Relaxed surfaces of Ni7Pt (Fm-3m)

Miller indices refer to the conventional cell with roughly a = 7.2 Å. A slab's termination, or an adsorbate's site, needn't be the most stable one. Unless it was free, the lattice is the bulk crystal's, which may come from another functional.

A (111) slab with O added as an adsorbate (14 Ni, 1 O and 2 Pt atoms, net moment 11 μB), relaxed in RPBE with the first 8 atoms held:
17
Lattice="5.1306 0 0 -2.5653 4.4433 0 0 0 20.5037" pbc="T T F"
Pt 0 2.962 5.832
Ni 1.283 0.74 5.921
Ni 3.848 0.74 5.921
Ni 2.565 2.962 5.921
Ni 0 0 7.955
Ni 2.565 0 7.955
Ni -1.283 2.222 7.955
Ni 1.283 2.222 7.955
Ni -0.002 1.476 10.017
Ni -1.288 3.706 10.016
Ni 1.286 3.707 10.017
Pt 2.564 1.482 10.098
Ni -0.001 2.963 12.016
Ni 1.291 0.746 12.204
Ni 3.838 0.746 12.204
Ni 2.565 2.952 12.204
O 0 0 13.289

A (111) slab with O added as an adsorbate (14 Ni, 1 O and 2 Pt atoms, net moment 10.9 μB), relaxed in RPBE with the first 8 atoms held:
17
Lattice="5.1306 0 0 -2.5653 4.4433 0 0 0 20.5037" pbc="T T F"
Pt 0 2.962 5.832
Ni 1.283 0.74 5.921
Ni 3.848 0.74 5.921
Ni 2.565 2.962 5.921
Ni 0 0 7.955
Ni 2.565 0 7.955
Ni -1.283 2.222 7.955
Ni 1.283 2.222 7.955
Ni 0 1.484 10
Ni -1.279 3.708 10.04
Ni 1.279 3.708 10.04
Pt 2.565 1.477 10.054
Ni 2.565 3.04 12.057
Ni 1.29 0.763 12.199
Ni 3.841 0.763 12.199
Ni 0 3.035 12.17
O 0 1.543 13.267

A (111) slab with CO added as an adsorbate (1 C, 14 Ni, 1 O and 2 Pt atoms, net moment 10.4 μB), relaxed in RPBE with the first 8 atoms held:
18
Lattice="5.1306 0 0 -2.5653 4.4433 0 0 0 20.5037" pbc="T T F"
Pt 0 2.962 5.832
Ni 1.283 0.74 5.921
Ni 3.848 0.74 5.921
Ni 2.565 2.962 5.921
Ni 0 0 7.955
Ni 2.565 0 7.955
Ni -1.283 2.222 7.955
Ni 1.283 2.222 7.955
Ni 0 1.477 10.017
Ni -1.285 3.704 10.017
Ni 1.286 3.704 10.017
Pt 2.565 1.481 10.082
Ni 0 2.962 12.031
Ni 1.246 0.719 12.166
Ni 3.885 0.719 12.165
Ni 2.566 3.005 12.166
C 0 0 13.518
O 5.129 0.001 14.705

A (111) slab with CO added as an adsorbate (1 C, 14 Ni, 1 O and 2 Pt atoms, net moment 10.4 μB), relaxed in RPBE with the first 8 atoms held:
18
Lattice="5.1306 0 0 -2.5653 4.4433 0 0 0 20.5037" pbc="T T F"
Pt 0 2.962 5.832
Ni 1.283 0.74 5.921
Ni 3.848 0.74 5.921
Ni 2.565 2.962 5.921
Ni 0 0 7.955
Ni 2.565 0 7.955
Ni -1.283 2.222 7.955
Ni 1.283 2.222 7.955
Ni -0.003 1.478 10.037
Ni -1.284 3.703 10.013
Ni 1.284 3.707 10.037
Pt 2.561 1.483 10.058
Ni 3.888 0.717 12.089
Ni 0.004 2.96 12.136
Ni 1.27 0.71 12.166
Ni 2.586 2.989 12.166
C -1.267 3.694 13.476
O -1.216 3.664 14.664

A (111) slab with CO added as an adsorbate (1 C, 14 Ni, 1 O and 2 Pt atoms, net moment 10 μB), relaxed in RPBE with the first 8 atoms held:
18
Lattice="5.1306 0 0 -2.5653 4.4433 0 0 0 20.5037" pbc="T T F"
Pt 0 2.962 5.832
Ni 1.283 0.74 5.921
Ni 3.848 0.74 5.921
Ni 2.565 2.962 5.921
Ni 0 0 7.955
Ni 2.565 0 7.955
Ni -1.283 2.222 7.955
Ni 1.283 2.222 7.955
Ni 0 1.479 10.04
Pt 2.565 1.48 10.031
Ni -1.284 3.703 10.04
Ni 1.284 3.703 10.04
Ni 0 2.961 12.042
Ni 1.274 0.735 12.172
Ni 3.857 0.735 12.172
Ni 2.565 2.971 12.172
C 2.565 1.48 13.464
O 2.565 1.48 14.654

A (111) slab (21 Ni and 3 Pt atoms, net moment 17.9 μB), relaxed in r2SCAN with the first 12 atoms held:
24
Lattice="5.0342 0 0 -2.5171 4.3598 0 0 0 24.4961" pbc="T T F"
Ni 0 0 5.917
Ni 2.517 0.033 5.881
Ni 1.287 2.163 5.881
Ni 3.747 2.163 5.881
Ni 1.261 0.728 7.932
Ni 3.773 0.728 7.932
Pt 0 2.907 7.905
Ni 2.517 2.903 7.932
Ni 0 1.453 9.97
Ni 2.517 1.453 9.97
Ni -1.259 3.633 9.97
Ni 1.259 3.633 9.97
Ni -1.256 2.182 12.019
Ni 1.256 2.182 12.019
Ni 0 4.356 12.019
Pt 0 0 12.051
Ni 1.268 0.732 14.091
Ni 3.766 0.732 14.091
Ni 0 2.907 14.07
Ni 2.517 2.895 14.091
Ni 0 1.456 16.088
Ni -1.257 3.632 16.088
Ni 1.257 3.632 16.088
Pt 2.517 1.453 16.177

A (111) slab with O added as an adsorbate (63 Ni, 1 O and 9 Pt atoms, net moment 52.9 μB), relaxed in r2SCAN with the first 36 atoms held:
73
Lattice="0 8.7195 0 -7.5513 4.3598 0 0 0 24.4961" pbc="T T F"
Pt -2.517 1.453 5.827
Pt -5.034 5.813 5.827
Pt 0 5.813 5.827
Ni 0 1.454 5.911
Ni -6.292 3.633 5.911
Ni -3.776 3.633 5.911
Ni -1.258 3.633 5.911
Ni -2.517 5.814 5.911
Ni -6.293 7.992 5.911
Ni -3.775 7.992 5.911
Ni -1.259 7.992 5.911
Ni -5.034 10.174 5.911
Ni -1.265 0.73 7.911
Ni -5.034 2.907 7.925
Ni -2.517 2.899 7.911
Ni 0 2.907 7.925
Ni -6.286 5.09 7.911
Ni -3.782 5.09 7.911
Ni -1.252 5.09 7.911
Ni -5.034 7.259 7.911
Ni -2.517 7.266 7.925
Ni 0 7.259 7.911
Ni -6.299 9.45 7.911
Ni -3.769 9.45 7.911
Pt 0 0 9.97
Ni -3.776 2.18 9.97
Ni -1.259 2.18 9.97
Ni -5.034 4.36 9.97
Pt -2.517 4.36 9.97
Ni 0 4.36 9.97
Ni -6.293 6.54 9.97
Ni -3.776 6.54 9.97
Ni -1.259 6.54 9.97
Pt -5.034 8.72 9.97
Ni -2.517 8.72 9.97
Ni -6.293 10.899 9.97
Ni -2.517 1.453 12.015
Ni -6.292 3.633 12.031
Ni -3.781 3.631 12.036
Ni -1.253 3.631 12.036
Ni -7.55 5.819 12.036
Ni -5.034 5.813 12.005
Ni -2.517 5.813 12.031
Ni 0 5.813 12.005
Ni -6.293 7.993 12.031
Ni -3.771 7.989 12.036
Ni -1.263 7.989 12.036
Ni -5.035 10.178 12.036
Ni -1.264 0.73 14.076
Pt -5.027 2.902 14.116
Ni -2.517 2.9 14.076
Pt -0.008 2.902 14.116
Ni -6.287 5.091 14.051
Ni -3.782 5.089 14.051
Ni -1.252 5.089 14.051
Ni -5.033 7.259 14.051
Pt -2.517 7.275 14.116
Ni -0.001 7.259 14.051
Ni -3.77 9.449 14.076
Ni -6.298 9.451 14.051
Ni -7.501 4.331 16.059
Ni -5.022 4.408 16.112
Ni -2.517 4.418 16.059
Ni -0.012 4.408 16.112
Ni -6.257 6.505 16.112
Ni -3.823 6.526 16.112
Ni -1.211 6.526 16.112
Ni -5.085 8.69 16.059
Ni -6.328 10.865 16.112
Ni -3.805 2.197 16.195
Ni -1.229 2.197 16.195
Ni -2.517 8.686 16.195
O -2.517 1.453 17.244

A (111) slab with O2H added as an adsorbate (1 H, 63 Ni, 2 O and 9 Pt atoms, net moment 52.4 μB), relaxed in r2SCAN with the first 36 atoms held:
75
Lattice="0 8.7195 0 -7.5513 4.3598 0 0 0 24.4961" pbc="T T F"
Ni 0 0 5.917
Ni -3.747 2.163 5.881
Ni -1.287 2.163 5.881
Ni -5.034 4.393 5.881
Ni -2.517 4.36 5.917
Ni 0 4.393 5.881
Ni -6.264 6.523 5.881
Ni -3.805 6.523 5.881
Ni -1.23 6.523 5.881
Ni -5.034 8.72 5.917
Ni -2.517 8.753 5.881
Ni -6.322 10.883 5.881
Ni -1.261 0.728 7.932
Pt -5.034 2.907 7.905
Ni -2.517 2.903 7.932
Pt 0 2.907 7.905
Ni -6.29 5.088 7.932
Ni -3.778 5.088 7.932
Ni -1.256 5.088 7.932
Ni -5.034 7.263 7.932
Pt -2.517 7.266 7.905
Ni 0 7.263 7.932
Ni -6.295 9.448 7.932
Ni -3.773 9.448 7.932
Ni -2.517 1.453 9.97
Ni 0 1.453 9.97
Ni -6.293 3.633 9.97
Ni -3.776 3.633 9.97
Ni -1.259 3.633 9.97
Ni -5.034 5.813 9.97
Ni -2.517 5.813 9.97
Ni 0 5.813 9.97
Ni -6.293 7.993 9.97
Ni -3.776 7.993 9.97
Ni -1.259 7.993 9.97
Ni -5.034 10.173 9.97
Pt -0.001 0.001 12.047
Ni -1.257 2.181 12.017
Ni -5.035 4.356 12.015
Pt -2.521 4.36 12.043
Ni -0.001 4.358 12.015
Ni -6.296 6.541 12.026
Ni -3.773 6.542 12.016
Ni -1.261 6.54 12.021
Pt -5.036 8.718 12.05
Ni -2.518 8.716 12.013
Ni -6.29 10.9 12.013
Ni -3.777 10.898 12.022
Ni -1.243 0.746 14.108
Ni -2.518 2.891 14.072
Ni -6.293 5.1 14.085
Ni -3.804 5.109 14.104
Ni -1.25 5.091 14.072
Ni -7.55 7.263 14.077
Ni -5.044 7.256 14.1
Ni -2.516 7.272 14.055
Ni -6.302 9.431 14.102
Ni -3.76 9.447 14.082
Ni -7.55 11.612 14.077
Ni -5.035 11.623 14.054
Ni -1.301 3.652 16.033
Ni -6.277 12.308 16.049
Ni -3.768 3.607 16.066
Ni -2.515 5.819 16.062
Ni -3.747 7.987 16.063
Ni -1.269 7.981 16.076
Ni -5.026 10.182 16.075
Pt -2.515 1.452 16.165
Ni -7.548 5.792 16.183
Pt -5.01 5.77 16.194
Pt -0.017 5.816 16.161
Ni -6.28 8.023 16.155
O -6.581 6.01 17.839
O -6.456 7.485 18.12
H -7.339 7.687 18.474

A (111) slab with O2H added as an adsorbate (1 H, 63 Ni, 2 O and 9 Pt atoms, net moment 53 μB), relaxed in r2SCAN with the first 36 atoms held:
75
Lattice="0 8.7195 0 -7.5513 4.3598 0 0 0 24.4961" pbc="T T F"
Pt -2.517 1.453 5.827
Pt -5.034 5.813 5.827
Pt 0 5.813 5.827
Ni 0 1.454 5.911
Ni -6.292 3.633 5.911
Ni -3.776 3.633 5.911
Ni -1.258 3.633 5.911
Ni -2.517 5.814 5.911
Ni -6.293 7.992 5.911
Ni -3.775 7.992 5.911
Ni -1.259 7.992 5.911
Ni -5.034 10.174 5.911
Ni -1.265 0.73 7.911
Ni -5.034 2.907 7.925
Ni -2.517 2.899 7.911
Ni 0 2.907 7.925
Ni -6.286 5.09 7.911
Ni -3.782 5.09 7.911
Ni -1.252 5.09 7.911
Ni -5.034 7.259 7.911
Ni -2.517 7.266 7.925
Ni 0 7.259 7.911
Ni -6.299 9.45 7.911
Ni -3.769 9.45 7.911
Pt 0 0 9.97
Ni -3.776 2.18 9.97
Ni -1.259 2.18 9.97
Ni -5.034 4.36 9.97
Pt -2.517 4.36 9.97
Ni 0 4.36 9.97
Ni -6.293 6.54 9.97
Ni -3.776 6.54 9.97
Ni -1.259 6.54 9.97
Pt -5.034 8.72 9.97
Ni -2.517 8.72 9.97
Ni -6.293 10.899 9.97
Ni -2.514 1.455 12.004
Ni -0.004 1.457 12.037
Ni -3.782 3.634 12.036
Ni -1.26 3.64 12.036
Ni -5.035 5.812 12.018
Ni -2.52 5.818 12.034
Ni -0.004 5.814 12.013
Ni -6.299 7.986 12.032
Ni -3.772 7.991 12.04
Ni -1.261 7.995 12.026
Ni -5.03 10.178 12.025
Ni -6.294 12.346 12.044
Ni -1.264 0.73 14.048
Ni -2.519 2.897 14.042
Ni -6.295 9.446 14.049
Ni -6.285 5.09 14.067
Ni -3.782 5.089 14.079
Ni -1.25 5.09 14.077
Pt -7.543 7.27 14.117
Ni -5.035 7.272 14.083
Pt -2.53 7.263 14.104
Ni -3.779 9.443 14.059
Ni -7.549 11.614 14.072
Pt -5.043 11.629 14.123
Ni -1.286 2.13 16.115
Ni -3.684 2.178 16.085
Ni -2.472 4.326 16.063
Ni -1.254 6.522 16.093
Ni -0.052 8.693 16.058
Ni -5.004 8.767 16.103
Ni -2.505 8.762 16.11
Ni -5.014 4.332 16.204
Ni -0.013 4.362 16.175
Ni -6.312 6.489 16.169
Ni -3.752 6.55 16.196
Ni -6.317 10.916 16.18
O -5.027 5.81 17.272
O -6.28 9.428 17.476
H -6.28 9.4 18.437

A (111) slab with H added as an adsorbate (1 H, 63 Ni and 9 Pt atoms, net moment 52.4 μB), relaxed in r2SCAN with the first 36 atoms held:
73
Lattice="0 8.7195 0 -7.5513 4.3598 0 0 0 24.4961" pbc="T T F"
Pt -2.517 1.453 5.827
Pt -5.034 5.813 5.827
Pt 0 5.813 5.827
Ni 0 1.454 5.911
Ni -6.292 3.633 5.911
Ni -3.776 3.633 5.911
Ni -1.258 3.633 5.911
Ni -2.517 5.814 5.911
Ni -6.293 7.992 5.911
Ni -3.775 7.992 5.911
Ni -1.259 7.992 5.911
Ni -5.034 10.174 5.911
Ni -1.265 0.73 7.911
Ni -5.034 2.907 7.925
Ni -2.517 2.899 7.911
Ni 0 2.907 7.925
Ni -6.286 5.09 7.911
Ni -3.782 5.09 7.911
Ni -1.252 5.09 7.911
Ni -5.034 7.259 7.911
Ni -2.517 7.266 7.925
Ni 0 7.259 7.911
Ni -6.299 9.45 7.911
Ni -3.769 9.45 7.911
Pt 0 0 9.97
Ni -3.776 2.18 9.97
Ni -1.259 2.18 9.97
Ni -5.034 4.36 9.97
Pt -2.517 4.36 9.97
Ni 0 4.36 9.97
Ni -6.293 6.54 9.97
Ni -3.776 6.54 9.97
Ni -1.259 6.54 9.97
Pt -5.034 8.72 9.97
Ni -2.517 8.72 9.97
Ni -6.293 10.899 9.97
Ni -2.517 1.453 12.013
Ni -0.007 1.459 12.034
Ni -3.777 3.624 12.034
Ni -1.256 3.632 12.036
Ni -5.034 5.813 12.006
Ni -2.51 5.819 12.034
Ni 0 5.813 12.013
Ni -6.301 7.996 12.034
Ni -3.767 7.996 12.034
Ni -1.261 7.991 12.036
Ni -5.034 10.176 12.036
Ni -6.291 12.344 12.034
Pt -5.034 2.919 14.118
Ni -2.516 2.902 14.062
Ni -6.29 5.088 14.051
Ni -3.779 5.088 14.052
Ni -1.254 5.088 14.062
Pt -7.541 7.26 14.118
Ni -5.034 7.263 14.051
Pt -2.528 7.26 14.118
Ni -0.001 7.262 14.062
Ni -6.296 9.45 14.062
Ni -3.772 9.45 14.062
Ni -1.263 9.447 14.062
Ni -3.739 2.159 16.122
Ni -1.295 2.159 16.122
Ni -2.5 4.35 16.069
Ni -5.034 4.391 16.124
Ni 0 4.402 16.122
Ni -6.266 6.524 16.124
Ni -3.803 6.524 16.124
Ni -1.222 6.519 16.122
Ni -5.034 8.74 16.069
Ni -0.017 8.71 16.069
Ni -2.517 8.762 16.122
Ni -6.329 10.878 16.122
H -5.034 5.813 17.093

A (111) slab with H added as an adsorbate (1 H, 63 Ni and 9 Pt atoms, net moment 52.2 μB), relaxed in r2SCAN with the first 36 atoms held:
73
Lattice="0 8.7195 0 -7.5513 4.3598 0 0 0 24.4961" pbc="T T F"
Pt -2.517 1.453 5.827
Pt -5.034 5.813 5.827
Pt 0 5.813 5.827
Ni 0 1.454 5.911
Ni -6.292 3.633 5.911
Ni -3.776 3.633 5.911
Ni -1.258 3.633 5.911
Ni -2.517 5.814 5.911
Ni -6.293 7.992 5.911
Ni -3.775 7.992 5.911
Ni -1.259 7.992 5.911
Ni -5.034 10.174 5.911
Ni -1.265 0.73 7.911
Ni -5.034 2.907 7.925
Ni -2.517 2.899 7.911
Ni 0 2.907 7.925
Ni -6.286 5.09 7.911
Ni -3.782 5.09 7.911
Ni -1.252 5.09 7.911
Ni -5.034 7.259 7.911
Ni -2.517 7.266 7.925
Ni 0 7.259 7.911
Ni -6.299 9.45 7.911
Ni -3.769 9.45 7.911
Pt 0 0 9.97
Ni -3.776 2.18 9.97
Ni -1.259 2.18 9.97
Ni -5.034 4.36 9.97
Pt -2.517 4.36 9.97
Ni 0 4.36 9.97
Ni -6.293 6.54 9.97
Ni -3.776 6.54 9.97
Ni -1.259 6.54 9.97
Pt -5.034 8.72 9.97
Ni -2.517 8.72 9.97
Ni -6.293 10.899 9.97
Ni -2.519 1.454 12.011
Ni -6.29 3.632 12.035
Ni -3.782 3.635 12.033
Ni -1.255 3.636 12.034
Ni -7.547 5.816 12.034
Ni -5.035 5.813 12.017
Ni -2.519 5.814 12.035
Ni 0 5.814 12.017
Ni -6.295 7.994 12.035
Ni -3.776 7.989 12.034
Ni -1.259 7.987 12.034
Ni -5.039 10.177 12.033
Ni -1.264 0.73 14.047
Pt -5.029 2.903 14.104
Ni -2.515 2.9 14.064
Pt -0.005 2.904 14.103
Ni -6.294 5.086 14.07
Ni -3.778 5.088 14.066
Ni -1.253 5.091 14.066
Ni -5.036 7.259 14.066
Pt -2.518 7.272 14.103
Ni 0 7.268 14.07
Ni -6.295 9.448 14.066
Ni -3.769 9.448 14.064
Ni -3.757 2.169 16.116
Ni -1.276 2.154 16.133
Ni -7.545 4.356 16.109
Ni -5.032 4.394 16.119
Ni -2.51 4.355 16.074
Ni -6.242 6.532 16.119
Ni -3.801 6.512 16.12
Ni -1.226 6.499 16.119
Ni -5.027 8.716 16.074
Ni -2.503 8.748 16.133
Ni -7.54 8.755 16.12
Ni -6.321 10.881 16.119
H -1.312 0.758 17.057

A (111) slab with H added as an adsorbate (1 H, 14 Ni and 2 Pt atoms, net moment 11.2 μB), relaxed in RPBE with the first 8 atoms held:
17
Lattice="5.1306 0 0 -2.5653 4.4433 0 0 0 20.5037" pbc="T T F"
Pt 0 2.962 5.832
Ni 1.283 0.74 5.921
Ni 3.848 0.74 5.921
Ni 2.565 2.962 5.921
Ni 0 0 7.955
Ni 2.565 0 7.955
Ni -1.283 2.222 7.955
Ni 1.283 2.222 7.955
Ni 0 1.479 10.019
Ni -1.285 3.704 10.019
Ni 1.285 3.704 10.019
Pt 2.565 1.481 10.074
Ni 0 2.962 12.045
Ni 1.26 0.727 12.133
Ni 3.871 0.727 12.133
Ni 2.565 2.988 12.133
H 0 0 13.057

A (111) slab with H added as an adsorbate (1 H, 14 Ni and 2 Pt atoms, net moment 11.1 μB), relaxed in RPBE with the first 8 atoms held:
17
Lattice="5.1306 0 0 -2.5653 4.4433 0 0 0 20.5037" pbc="T T F"
Pt 0 2.962 5.832
Ni 1.283 0.74 5.921
Ni 3.848 0.74 5.921
Ni 2.565 2.962 5.921
Ni 0 0 7.955
Ni 2.565 0 7.955
Ni -1.283 2.222 7.955
Ni 1.283 2.222 7.955
Ni 0 1.48 10.017
Ni -1.285 3.704 10.033
Ni 1.285 3.704 10.033
Pt 2.565 1.478 10.051
Ni 1.261 0.739 12.137
Ni 3.87 0.739 12.137
Ni 0 2.978 12.101
Ni 2.565 3.006 12.101
H 0 1.486 13.016

A (111) slab with H added as an adsorbate (1 H, 14 Ni and 2 Pt atoms, net moment 10.8 μB), relaxed in RPBE with the first 8 atoms held:
17
Lattice="5.1306 0 0 -2.5653 4.4433 0 0 0 20.5037" pbc="T T F"
Pt 0 2.962 5.832
Ni 1.283 0.74 5.921
Ni 3.848 0.74 5.921
Ni 2.565 2.962 5.921
Ni 0 0 7.955
Ni 2.565 0 7.955
Ni -1.283 2.222 7.955
Ni 1.283 2.222 7.955
Ni 0 1.476 10.036
Pt 2.565 1.481 10.033
Ni -1.287 3.705 10.036
Ni 1.287 3.705 10.036
Ni 1.265 0.731 12.14
Ni 3.865 0.731 12.14
Ni 0 2.962 12.057
Ni 2.565 2.982 12.14
H 2.565 1.481 12.997
